Relaxed surfaces of MnAs2O6 (P-31m)

Miller indices refer to the conventional cell with roughly a = 4.8 Å, c = 4.7 Å. A slab's termination, or an adsorbate's site, needn't be the most stable one. Unless it was free, the lattice is the bulk crystal's, which may come from another functional.

A (10-12) slab (32 As, 16 Mn and 96 O atoms), relaxed in r2SCAN:
144
Lattice="9.5572 0 0 -0.0006 19.2362 0 0 0 22.1804" pbc="T T F"
O 3.987 2.849 7.083
O 3.987 7.658 7.082
O 3.987 12.467 7.084
O 3.987 17.275 7.082
O 1.028 2.035 7.278
O 1.028 6.843 7.278
O 1.027 11.653 7.279
O 1.027 16.461 7.278
O 5.672 0.876 7.741
O 5.672 5.685 7.741
O 5.672 10.494 7.741
O 5.671 15.303 7.741
As 2.412 2.734 7.899
As 2.411 7.543 7.898
As 2.411 12.352 7.899
As 2.411 17.161 7.898
Mn 8.745 2.381 8.173
O 6.655 3.262 8.197
Mn 8.744 7.19 8.172
O 6.655 8.071 8.197
Mn 8.744 12 8.173
O 6.655 12.88 8.197
Mn 8.744 16.807 8.172
O 6.655 17.689 8.197
As 5.026 2.342 8.538
O 2.016 4.213 8.504
As 5.026 7.151 8.538
O 2.016 9.021 8.503
As 5.025 11.96 8.538
O 2.016 13.831 8.504
As 5.025 16.769 8.538
O 2.015 18.639 8.503
O 8.062 0.588 9.019
O 8.062 5.397 9.018
O 8.062 10.206 9.019
O 8.062 15.015 9.018
O 3.294 1.778 9.111
O 3.294 6.587 9.111
O 3.294 11.396 9.112
O 3.294 16.205 9.111
As 6.277 4.78 9.178
As 6.277 9.589 9.178
As 6.277 14.398 9.178
As 6.277 19.207 9.178
O 4.741 3.876 9.529
O 4.74 8.686 9.529
O 4.74 13.494 9.53
O 4.74 18.304 9.529
O 5.683 1.489 10.048
O 9.342 3.277 9.953
O 5.683 6.298 10.048
O 9.342 8.087 9.953
O 5.683 11.107 10.049
O 9.342 12.895 9.954
O 5.683 15.917 10.048
O 9.342 17.705 9.953
Mn 2.795 0.019 10.27
Mn 2.796 4.829 10.27
Mn 2.795 9.637 10.27
Mn 2.795 14.447 10.271
O 0.708 0.908 10.528
O 0.708 5.718 10.527
O 0.707 10.527 10.528
O 0.707 15.336 10.528
As 8.67 0.007 10.677
As 8.67 4.816 10.677
As 8.669 9.625 10.677
As 8.669 14.435 10.677
O 6.987 4.154 10.761
O 6.987 8.963 10.761
O 6.987 13.772 10.762
O 6.987 18.581 10.761
O 1.968 3.06 11.419
O 1.968 7.87 11.419
O 1.967 12.679 11.419
O 1.967 17.488 11.419
As 0.285 2.398 11.503
As 0.285 7.207 11.503
As 0.285 12.016 11.504
As 0.285 16.825 11.503
O 8.247 1.497 11.653
O 8.247 6.306 11.652
O 8.247 11.115 11.653
O 8.247 15.924 11.653
Mn 6.159 2.386 11.91
Mn 6.159 7.196 11.91
Mn 6.159 12.004 11.91
Mn 6.159 16.814 11.91
O 3.272 0.916 12.132
O 3.272 5.725 12.132
O 3.272 10.534 12.133
O 3.272 15.343 12.132
O 9.17 3.937 12.227
O 9.169 8.746 12.227
O 9.17 13.556 12.227
O 9.169 18.364 12.227
O 4.214 3.338 12.651
O 4.214 8.147 12.652
O 4.214 12.956 12.651
O 4.214 17.765 12.652
As 2.678 2.435 13.002
As 2.678 7.244 13.002
As 2.678 12.053 13.002
As 2.677 16.862 13.002
O 5.661 0.627 13.069
O 5.661 5.437 13.069
O 5.66 10.246 13.069
O 5.66 15.055 13.069
O 0.893 1.818 13.162
O 0.893 6.627 13.161
O 0.892 11.436 13.162
O 0.892 16.245 13.161
As 3.929 0.064 13.643
As 3.929 4.873 13.642
As 3.929 9.682 13.643
As 3.929 14.491 13.642
O 6.939 3.002 13.676
O 6.939 7.811 13.678
O 6.939 12.62 13.677
O 6.939 17.43 13.678
Mn 0.211 0.025 14.008
O 2.3 3.953 13.983
Mn 0.21 4.833 14.007
O 2.3 8.762 13.984
Mn 0.211 9.643 14.008
O 2.3 13.571 13.984
Mn 0.21 14.451 14.008
O 2.299 18.38 13.984
As 6.543 4.48 14.281
As 6.543 9.29 14.282
As 6.543 14.098 14.281
As 6.543 18.908 14.283
O 3.283 1.53 14.439
O 3.283 6.338 14.439
O 3.283 11.148 14.439
O 3.283 15.957 14.439
O 7.927 0.372 14.903
O 7.928 5.18 14.902
O 7.927 9.99 14.903
O 7.927 14.798 14.902
O 4.968 4.366 15.097
O 4.967 9.175 15.098
O 4.967 13.984 15.097
O 4.967 18.793 15.098

A (10-12) slab with CO added as an adsorbate (32 As, 1 C, 16 Mn and 97 O atoms), relaxed in r2SCAN with the first 80 atoms held:
146
Lattice="9.5572 0 0 -0.0006 19.2362 0 0 0 22.1804" pbc="T T F"
O 3.987 2.849 5.833
O 3.987 7.658 5.832
O 3.987 12.467 5.834
O 3.987 17.275 5.832
O 1.028 2.035 6.028
O 1.028 6.843 6.028
O 1.027 11.653 6.029
O 1.027 16.461 6.028
O 5.672 0.876 6.491
O 5.672 5.685 6.491
O 5.672 10.494 6.491
O 5.671 15.303 6.491
As 2.412 2.734 6.649
As 2.411 7.543 6.648
As 2.411 12.352 6.649
As 2.411 17.161 6.648
Mn 8.745 2.381 6.923
O 6.655 3.262 6.947
Mn 8.744 7.19 6.922
O 6.655 8.071 6.947
Mn 8.744 12 6.923
O 6.655 12.88 6.947
Mn 8.744 16.807 6.922
O 6.655 17.689 6.947
As 5.026 2.342 7.288
O 2.016 4.213 7.254
As 5.026 7.151 7.288
O 2.016 9.021 7.253
As 5.025 11.96 7.288
O 2.016 13.831 7.254
As 5.025 16.769 7.288
O 2.015 18.639 7.253
O 8.062 0.588 7.769
O 8.062 5.397 7.768
O 8.062 10.206 7.769
O 8.062 15.015 7.768
O 3.294 1.778 7.861
As 6.277 4.78 7.928
O 3.294 6.587 7.861
As 6.277 9.589 7.928
O 3.294 11.396 7.862
As 6.277 14.398 7.928
O 3.294 16.205 7.861
As 6.277 19.207 7.928
O 4.741 3.876 8.279
O 4.74 8.686 8.279
O 4.74 13.494 8.28
O 4.74 18.304 8.279
O 9.342 3.277 8.703
O 9.342 8.087 8.703
O 9.342 12.895 8.704
O 9.342 17.705 8.703
O 5.683 1.489 8.798
O 5.683 6.298 8.798
O 5.683 11.107 8.799
O 5.683 15.917 8.798
Mn 2.795 0.019 9.02
Mn 2.796 4.829 9.02
Mn 2.795 9.637 9.02
Mn 2.795 14.447 9.021
O 0.708 0.908 9.278
O 0.708 5.718 9.277
O 0.707 10.527 9.278
O 0.707 15.336 9.278
As 8.67 0.007 9.427
As 8.67 4.816 9.427
As 8.669 9.625 9.427
As 8.669 14.435 9.427
O 6.987 4.154 9.511
O 6.987 8.963 9.511
O 6.987 13.772 9.512
O 6.987 18.581 9.511
O 1.968 3.06 10.169
O 1.968 7.87 10.169
O 1.967 12.679 10.169
O 1.967 17.488 10.169
As 0.285 2.398 10.253
As 0.285 7.207 10.253
As 0.285 12.016 10.254
As 0.285 16.825 10.253
O 8.245 1.498 10.403
O 8.247 6.307 10.403
O 8.247 11.114 10.403
O 8.247 15.925 10.405
Mn 6.157 2.378 10.66
Mn 6.16 7.192 10.659
Mn 6.162 12 10.66
Mn 6.162 16.816 10.664
O 3.258 0.917 10.875
O 3.269 5.722 10.884
O 3.272 10.53 10.883
O 3.283 15.328 10.873
O 9.17 3.94 10.975
O 9.17 8.746 10.977
O 9.17 13.555 10.977
O 9.177 18.37 10.986
O 4.21 3.333 11.409
O 4.214 8.144 11.402
O 4.221 12.947 11.4
O 4.226 17.755 11.364
As 2.693 16.848 11.733
O 5.631 0.63 11.828
As 2.67 2.433 11.753
O 5.656 5.435 11.823
As 2.677 7.243 11.753
O 5.661 10.241 11.822
As 2.679 12.05 11.751
O 5.672 15.046 11.82
O 0.879 1.825 11.908
O 0.892 6.627 11.912
O 0.893 11.435 11.912
O 0.906 16.231 11.903
As 3.907 0.046 12.371
O 6.94 3.001 12.421
As 3.924 4.869 12.395
O 6.939 7.805 12.427
As 3.929 9.679 12.393
O 6.949 12.61 12.427
As 3.941 14.481 12.389
O 6.937 17.444 12.435
O 2.294 3.951 12.738
O 2.3 8.759 12.735
O 2.308 13.566 12.733
O 2.33 18.352 12.714
Mn 0.141 0.078 12.803
Mn 0.202 4.838 12.752
Mn 0.207 9.644 12.757
Mn 0.217 14.451 12.752
As 6.539 4.475 13.031
As 6.542 9.283 13.033
As 6.552 14.088 13.032
As 6.494 18.906 13.049
O 3.257 1.513 13.185
O 3.28 6.336 13.191
O 3.283 11.144 13.19
O 3.301 15.948 13.177
O 7.829 0.408 13.71
O 7.922 5.173 13.658
O 7.925 9.981 13.658
O 7.934 14.79 13.655
O 4.965 4.36 13.85
O 4.967 9.169 13.85
O 4.977 13.973 13.847
O 4.915 18.765 13.838
C 0.966 0.231 14.933
O 1.398 0.313 15.964

A (10-12) slab with CO added as an adsorbate (32 As, 1 C, 16 Mn and 97 O atoms), relaxed in r2SCAN with the first 80 atoms held:
146
Lattice="9.5572 0 0 -0.0006 19.2362 0 0 0 22.1804" pbc="T T F"
O 3.987 2.849 5.833
O 3.987 7.658 5.832
O 3.987 12.467 5.834
O 3.987 17.275 5.832
O 1.028 2.035 6.028
O 1.028 6.843 6.028
O 1.027 11.653 6.029
O 1.027 16.461 6.028
O 5.672 0.876 6.491
O 5.672 5.685 6.491
O 5.672 10.494 6.491
O 5.671 15.303 6.491
As 2.412 2.734 6.649
As 2.411 7.543 6.648
As 2.411 12.352 6.649
As 2.411 17.161 6.648
Mn 8.745 2.381 6.923
O 6.655 3.262 6.947
Mn 8.744 7.19 6.922
O 6.655 8.071 6.947
Mn 8.744 12 6.923
O 6.655 12.88 6.947
Mn 8.744 16.807 6.922
O 6.655 17.689 6.947
As 5.026 2.342 7.288
O 2.016 4.213 7.254
As 5.026 7.151 7.288
O 2.016 9.021 7.253
As 5.025 11.96 7.288
O 2.016 13.831 7.254
As 5.025 16.769 7.288
O 2.015 18.639 7.253
O 8.062 0.588 7.769
O 8.062 5.397 7.768
O 8.062 10.206 7.769
O 8.062 15.015 7.768
O 3.294 1.778 7.861
As 6.277 4.78 7.928
O 3.294 6.587 7.861
As 6.277 9.589 7.928
O 3.294 11.396 7.862
As 6.277 14.398 7.928
O 3.294 16.205 7.861
As 6.277 19.207 7.928
O 4.741 3.876 8.279
O 4.74 8.686 8.279
O 4.74 13.494 8.28
O 4.74 18.304 8.279
O 9.342 3.277 8.703
O 9.342 8.087 8.703
O 9.342 12.895 8.704
O 9.342 17.705 8.703
O 5.683 1.489 8.798
O 5.683 6.298 8.798
O 5.683 11.107 8.799
O 5.683 15.917 8.798
Mn 2.795 0.019 9.02
Mn 2.796 4.829 9.02
Mn 2.795 9.637 9.02
Mn 2.795 14.447 9.021
O 0.708 0.908 9.278
O 0.708 5.718 9.277
O 0.707 10.527 9.278
O 0.707 15.336 9.278
As 8.67 0.007 9.427
As 8.67 4.816 9.427
As 8.669 9.625 9.427
As 8.669 14.435 9.427
O 6.987 4.154 9.511
O 6.987 8.963 9.511
O 6.987 13.772 9.512
O 6.987 18.581 9.511
O 1.968 3.06 10.169
O 1.968 7.87 10.169
O 1.967 12.679 10.169
O 1.967 17.488 10.169
As 0.285 2.398 10.253
As 0.285 7.207 10.253
As 0.285 12.016 10.254
As 0.285 16.825 10.253
O 8.248 1.498 10.406
O 8.245 6.307 10.401
O 8.246 11.116 10.403
O 8.247 15.924 10.403
Mn 6.168 2.398 10.671
Mn 6.152 7.197 10.656
Mn 6.158 12.002 10.66
Mn 6.163 16.811 10.66
O 3.284 0.902 10.874
O 3.257 5.728 10.869
O 3.267 10.534 10.883
O 3.272 15.342 10.883
O 9.177 3.944 10.982
O 9.171 8.748 10.976
O 9.171 13.557 10.977
O 9.17 18.364 10.977
O 4.234 3.329 11.359
O 4.207 8.147 11.404
O 4.213 12.955 11.403
O 4.222 17.759 11.402
As 2.701 2.427 11.73
O 5.675 0.628 11.823
O 5.628 5.447 11.815
As 2.67 7.242 11.754
O 5.653 10.249 11.823
As 2.676 12.052 11.753
O 5.661 15.054 11.823
As 2.68 16.86 11.751
O 0.907 1.809 11.907
O 0.879 6.621 11.911
O 0.89 11.437 11.913
O 0.893 16.245 11.912
As 3.942 0.057 12.39
O 6.959 3.044 12.442
As 3.909 4.863 12.367
O 6.939 7.819 12.413
As 3.922 9.679 12.393
O 6.94 12.618 12.426
As 3.928 14.488 12.394
O 6.951 17.427 12.426
Mn 0.225 0.022 12.749
O 2.343 3.932 12.709
O 2.291 8.761 12.735
O 2.299 13.57 12.735
O 2.308 18.377 12.734
Mn 0.129 4.865 12.786
Mn 0.202 9.646 12.757
Mn 0.207 14.452 12.757
As 6.496 4.507 13.045
As 6.537 9.289 13.03
As 6.542 14.094 13.033
As 6.555 18.904 13.032
O 3.302 1.525 13.177
O 3.265 6.328 13.179
O 3.278 11.146 13.191
O 3.283 15.955 13.19
O 7.94 0.371 13.653
O 7.813 5.276 13.699
O 7.92 9.987 13.657
O 7.925 14.794 13.657
O 4.92 4.349 13.831
O 4.963 9.171 13.848
O 4.967 13.98 13.849
O 4.98 18.786 13.847
C 0.366 3.735 14.72
O 0.371 3.088 15.637

A (10-12) slab with CO added as an adsorbate (32 As, 1 C, 16 Mn and 97 O atoms), relaxed in r2SCAN with the first 80 atoms held:
146
Lattice="9.5572 0 0 -0.0006 19.2362 0 0 0 22.1804" pbc="T T F"
O 3.987 2.849 5.833
O 3.987 7.658 5.832
O 3.987 12.467 5.834
O 3.987 17.275 5.832
O 1.028 2.035 6.028
O 1.028 6.843 6.028
O 1.027 11.653 6.029
O 1.027 16.461 6.028
O 5.672 0.876 6.491
O 5.672 5.685 6.491
O 5.672 10.494 6.491
O 5.671 15.303 6.491
As 2.412 2.734 6.649
As 2.411 7.543 6.648
As 2.411 12.352 6.649
As 2.411 17.161 6.648
Mn 8.745 2.381 6.923
O 6.655 3.262 6.947
Mn 8.744 7.19 6.922
O 6.655 8.071 6.947
Mn 8.744 12 6.923
O 6.655 12.88 6.947
Mn 8.744 16.807 6.922
O 6.655 17.689 6.947
As 5.026 2.342 7.288
O 2.016 4.213 7.254
As 5.026 7.151 7.288
O 2.016 9.021 7.253
As 5.025 11.96 7.288
O 2.016 13.831 7.254
As 5.025 16.769 7.288
O 2.015 18.639 7.253
O 8.062 0.588 7.769
O 8.062 5.397 7.768
O 8.062 10.206 7.769
O 8.062 15.015 7.768
O 3.294 1.778 7.861
As 6.277 4.78 7.928
O 3.294 6.587 7.861
As 6.277 9.589 7.928
O 3.294 11.396 7.862
As 6.277 14.398 7.928
O 3.294 16.205 7.861
As 6.277 19.207 7.928
O 4.741 3.876 8.279
O 4.74 8.686 8.279
O 4.74 13.494 8.28
O 4.74 18.304 8.279
O 9.342 3.277 8.703
O 9.342 8.087 8.703
O 9.342 12.895 8.704
O 9.342 17.705 8.703
O 5.683 1.489 8.798
O 5.683 6.298 8.798
O 5.683 11.107 8.799
O 5.683 15.917 8.798
Mn 2.795 0.019 9.02
Mn 2.796 4.829 9.02
Mn 2.795 9.637 9.02
Mn 2.795 14.447 9.021
O 0.708 0.908 9.278
O 0.708 5.718 9.277
O 0.707 10.527 9.278
O 0.707 15.336 9.278
As 8.67 0.007 9.427
As 8.67 4.816 9.427
As 8.669 9.625 9.427
As 8.669 14.435 9.427
O 6.987 4.154 9.511
O 6.987 8.963 9.511
O 6.987 13.772 9.512
O 6.987 18.581 9.511
O 1.968 3.06 10.169
O 1.968 7.87 10.169
O 1.967 12.679 10.169
O 1.967 17.488 10.169
As 0.285 2.398 10.253
As 0.285 7.207 10.253
As 0.285 12.016 10.254
As 0.285 16.825 10.253
O 8.251 6.307 10.407
O 8.248 11.103 10.407
O 8.241 15.905 10.408
O 8.234 1.523 10.464
Mn 6.174 7.212 10.642
Mn 6.056 2.319 10.661
Mn 6.162 12.019 10.654
Mn 6.196 16.828 10.698
O 3.23 0.92 10.881
O 3.304 5.713 10.877
O 3.28 10.521 10.88
O 3.296 15.317 10.864
O 9.133 18.363 10.946
O 9.168 3.955 10.981
O 9.17 8.735 10.983
O 9.168 13.542 10.98
O 4.23 17.753 11.349
O 4.222 3.312 11.422
O 4.231 8.138 11.387
O 4.229 12.934 11.392
As 2.703 7.249 11.744
As 2.684 12.054 11.749
As 2.68 16.844 11.733
As 2.657 2.41 11.763
O 5.721 5.371 11.792
O 5.677 10.224 11.817
O 5.689 15.035 11.818
O 5.577 0.619 11.941
O 0.824 1.885 11.916
O 0.919 6.621 11.912
O 0.902 11.42 11.906
O 0.92 16.192 11.874
As 3.945 4.856 12.377
O 6.926 7.772 12.439
As 3.944 9.684 12.386
O 6.949 12.589 12.429
As 3.947 14.481 12.377
As 3.804 19.231 12.403
O 7.007 2.945 12.457
O 6.908 17.444 12.545
O 2.314 3.96 12.739
Mn 0.293 4.853 12.729
O 2.322 8.742 12.735
O 2.316 13.552 12.728
O 2.328 18.306 12.724
Mn 0.214 9.657 12.753
Mn 0.207 14.478 12.756
Mn 8.582 1.579 12.891
As 6.577 4.47 13.031
As 6.546 9.264 13.033
As 6.553 14.07 13.035
O 3.209 1.512 13.193
O 3.334 6.325 13.181
O 3.292 11.135 13.186
O 3.31 15.929 13.169
As 6.325 18.83 13.191
O 7.985 5.105 13.66
O 7.933 9.948 13.661
O 7.929 14.766 13.671
O 5.022 4.331 13.841
O 4.972 9.158 13.845
O 4.977 13.953 13.838
O 4.745 18.682 13.896
O 7.459 0.471 14.045
C 0.055 2.375 14.84
O 0.445 2.39 15.892

A (10-12) slab with CO added as an adsorbate (32 As, 1 C, 16 Mn and 97 O atoms, net moment 1.3 μB), relaxed in r2SCAN with the first 80 atoms held:
146
Lattice="9.5572 0 0 -0.0006 19.2362 0 0 0 22.1804" pbc="T T F"
O 3.987 2.849 5.833
O 3.987 7.658 5.832
O 3.987 12.467 5.834
O 3.987 17.275 5.832
O 1.028 2.035 6.028
O 1.028 6.843 6.028
O 1.027 11.653 6.029
O 1.027 16.461 6.028
O 5.672 0.876 6.491
O 5.672 5.685 6.491
O 5.672 10.494 6.491
O 5.671 15.303 6.491
As 2.412 2.734 6.649
As 2.411 7.543 6.648
As 2.411 12.352 6.649
As 2.411 17.161 6.648
Mn 8.745 2.381 6.923
O 6.655 3.262 6.947
Mn 8.744 7.19 6.922
O 6.655 8.071 6.947
Mn 8.744 12 6.923
O 6.655 12.88 6.947
Mn 8.744 16.807 6.922
O 6.655 17.689 6.947
As 5.026 2.342 7.288
O 2.016 4.213 7.254
As 5.026 7.151 7.288
O 2.016 9.021 7.253
As 5.025 11.96 7.288
O 2.016 13.831 7.254
As 5.025 16.769 7.288
O 2.015 18.639 7.253
O 8.062 0.588 7.769
O 8.062 5.397 7.768
O 8.062 10.206 7.769
O 8.062 15.015 7.768
O 3.294 1.778 7.861
As 6.277 4.78 7.928
O 3.294 6.587 7.861
As 6.277 9.589 7.928
O 3.294 11.396 7.862
As 6.277 14.398 7.928
O 3.294 16.205 7.861
As 6.277 19.207 7.928
O 4.741 3.876 8.279
O 4.74 8.686 8.279
O 4.74 13.494 8.28
O 4.74 18.304 8.279
O 9.342 3.277 8.703
O 9.342 8.087 8.703
O 9.342 12.895 8.704
O 9.342 17.705 8.703
O 5.683 1.489 8.798
O 5.683 6.298 8.798
O 5.683 11.107 8.799
O 5.683 15.917 8.798
Mn 2.795 0.019 9.02
Mn 2.796 4.829 9.02
Mn 2.795 9.637 9.02
Mn 2.795 14.447 9.021
O 0.708 0.908 9.278
O 0.708 5.718 9.277
O 0.707 10.527 9.278
O 0.707 15.336 9.278
As 8.67 0.007 9.427
As 8.67 4.816 9.427
As 8.669 9.625 9.427
As 8.669 14.435 9.427
O 6.987 4.154 9.511
O 6.987 8.963 9.511
O 6.987 13.772 9.512
O 6.987 18.581 9.511
O 1.968 3.06 10.169
O 1.968 7.87 10.169
O 1.967 12.679 10.169
O 1.967 17.488 10.169
As 0.285 2.398 10.253
As 0.285 7.207 10.253
As 0.285 12.016 10.254
As 0.285 16.825 10.253
O 8.246 1.5 10.399
O 8.24 6.318 10.401
O 8.232 11.12 10.388
O 8.245 15.932 10.389
Mn 6.167 2.4 10.645
Mn 6.152 16.789 10.645
Mn 6.184 7.267 10.739
Mn 6.142 11.927 10.734
O 3.29 5.689 10.847
O 3.305 10.544 10.839
O 3.27 0.916 10.87
O 3.303 15.324 10.861
O 9.174 3.941 10.976
O 9.187 8.752 10.991
O 9.141 13.533 10.98
O 9.178 18.373 10.973
O 4.227 8.132 11.281
O 4.231 3.326 11.389
O 4.31 12.942 11.386
O 4.221 17.771 11.381
As 2.685 2.43 11.745
As 2.726 7.215 11.689
As 2.729 12.073 11.736
As 2.694 16.819 11.734
O 5.663 0.649 11.793
O 5.684 5.448 11.797
O 0.897 1.82 11.911
O 0.917 6.602 11.883
O 0.908 11.423 11.882
O 0.891 16.24 11.896
O 5.635 10.279 11.999
O 5.651 15.259 11.958
As 3.916 0.045 12.374
O 6.952 3.009 12.404
As 3.95 4.858 12.375
O 6.886 7.914 12.446
As 3.964 9.673 12.356
As 4.035 14.477 12.423
O 6.986 17.487 12.363
O 2.308 8.73 12.633
Mn 0.548 9.605 12.604
O 2.323 3.947 12.728
O 2.349 13.564 12.684
O 2.31 18.372 12.718
Mn 0.251 0.011 12.75
Mn 0.231 4.844 12.756
O 7.284 12.19 12.822
Mn 0.181 14.459 12.758
As 6.565 4.49 13.012
As 6.556 18.961 12.997
O 3.314 6.335 13.143
O 3.292 1.519 13.178
O 3.237 11.119 13.152
O 3.265 15.952 13.174
As 6.452 9.228 13.416
O 7.929 14.688 13.521
O 7.946 0.389 13.636
O 7.944 5.185 13.64
O 8.99 9.962 13.732
As 6.357 15.36 13.715
O 4.99 4.366 13.825
O 4.674 8.95 13.789
O 4.964 13.994 13.844
O 4.996 18.785 13.818
C 7.233 12.218 13.989
O 7.193 12.217 15.141

A (10-12) slab (32 As, 16 Mn and 96 O atoms), relaxed in HSE06+D4 with the first 80 atoms held:
144
Lattice="9.5572 0 0 -0.0006 19.2362 0 0 0 22.1804" pbc="T T F"
O 3.987 2.849 5.833
O 3.987 7.658 5.832
O 3.987 12.467 5.834
O 3.987 17.275 5.832
O 1.028 2.035 6.028
O 1.028 6.843 6.028
O 1.027 11.653 6.029
O 1.027 16.461 6.028
O 5.672 0.876 6.491
O 5.672 5.685 6.491
O 5.672 10.494 6.491
O 5.671 15.303 6.491
As 2.412 2.734 6.649
As 2.411 7.543 6.648
As 2.411 12.352 6.649
As 2.411 17.161 6.648
Mn 8.745 2.381 6.923
O 6.655 3.262 6.947
Mn 8.744 7.19 6.922
O 6.655 8.071 6.947
Mn 8.744 12 6.923
O 6.655 12.88 6.947
Mn 8.744 16.807 6.922
O 6.655 17.689 6.947
As 5.026 2.342 7.288
O 2.016 4.213 7.254
As 5.026 7.151 7.288
O 2.016 9.021 7.253
As 5.025 11.96 7.288
O 2.016 13.831 7.254
As 5.025 16.769 7.288
O 2.015 18.639 7.253
O 8.062 0.588 7.769
O 8.062 5.397 7.768
O 8.062 10.206 7.769
O 8.062 15.015 7.768
O 3.294 1.778 7.861
As 6.277 4.78 7.928
O 3.294 6.587 7.861
As 6.277 9.589 7.928
O 3.294 11.396 7.862
As 6.277 14.398 7.928
O 3.294 16.205 7.861
As 6.277 19.207 7.928
O 4.741 3.876 8.279
O 4.74 8.686 8.279
O 4.74 13.494 8.28
O 4.74 18.304 8.279
O 9.342 3.277 8.703
O 9.342 8.087 8.703
O 9.342 12.895 8.704
O 9.342 17.705 8.703
O 5.683 1.489 8.798
O 5.683 6.298 8.798
O 5.683 11.107 8.799
O 5.683 15.917 8.798
Mn 2.795 0.019 9.02
Mn 2.796 4.829 9.02
Mn 2.795 9.637 9.02
Mn 2.795 14.447 9.021
O 0.708 0.908 9.278
O 0.708 5.718 9.277
O 0.707 10.527 9.278
O 0.707 15.336 9.278
As 8.67 0.007 9.427
As 8.67 4.816 9.427
As 8.669 9.625 9.427
As 8.669 14.435 9.427
O 6.987 4.154 9.511
O 6.987 8.963 9.511
O 6.987 13.772 9.512
O 6.987 18.581 9.511
O 1.968 3.06 10.169
O 1.968 7.87 10.169
O 1.967 12.679 10.169
O 1.967 17.488 10.169
As 0.285 2.398 10.253
As 0.285 7.207 10.253
As 0.285 12.016 10.254
As 0.285 16.825 10.253
O 8.263 1.489 10.397
O 8.263 6.298 10.396
O 8.263 11.107 10.397
O 8.263 15.916 10.397
Mn 6.147 2.39 10.648
Mn 6.147 7.2 10.649
Mn 6.146 12.008 10.648
Mn 6.146 16.818 10.649
O 3.261 0.93 10.873
O 3.261 5.739 10.873
O 3.261 10.548 10.873
O 3.261 15.357 10.873
O 9.171 3.932 10.958
O 9.17 8.74 10.958
O 9.17 13.55 10.959
O 9.169 18.359 10.958
O 4.195 3.352 11.379
O 4.195 8.161 11.38
O 4.195 12.97 11.38
O 4.195 17.779 11.38
As 2.676 2.445 11.731
As 2.675 7.254 11.731
As 2.675 12.063 11.731
As 2.675 16.872 11.731
O 5.629 0.625 11.801
O 5.629 5.435 11.801
O 5.629 10.243 11.802
O 5.629 15.053 11.801
O 0.895 1.83 11.889
O 0.895 6.639 11.889
O 0.894 11.448 11.89
O 0.895 16.257 11.889
As 3.903 0.068 12.36
O 6.922 3.019 12.409
As 3.903 4.877 12.359
O 6.922 7.829 12.411
As 3.903 9.686 12.36
O 6.922 12.637 12.41
As 3.903 14.496 12.36
O 6.922 17.447 12.411
Mn 0.16 0.057 12.733
O 2.303 3.958 12.7
Mn 0.159 4.865 12.732
O 2.303 8.767 12.7
Mn 0.16 9.675 12.733
O 2.303 13.576 12.7
Mn 0.159 14.483 12.732
O 2.302 18.385 12.7
As 6.502 4.487 13.004
As 6.501 9.297 13.005
As 6.501 14.105 13.004
As 6.501 18.915 13.005
O 3.27 1.534 13.153
O 3.269 6.342 13.153
O 3.269 11.152 13.154
O 3.269 15.961 13.153
O 7.869 0.386 13.634
O 7.869 5.194 13.633
O 7.869 10.004 13.634
O 7.868 14.812 13.634
O 4.936 4.369 13.804
O 4.936 9.178 13.805
O 4.935 13.987 13.804
O 4.935 18.797 13.805
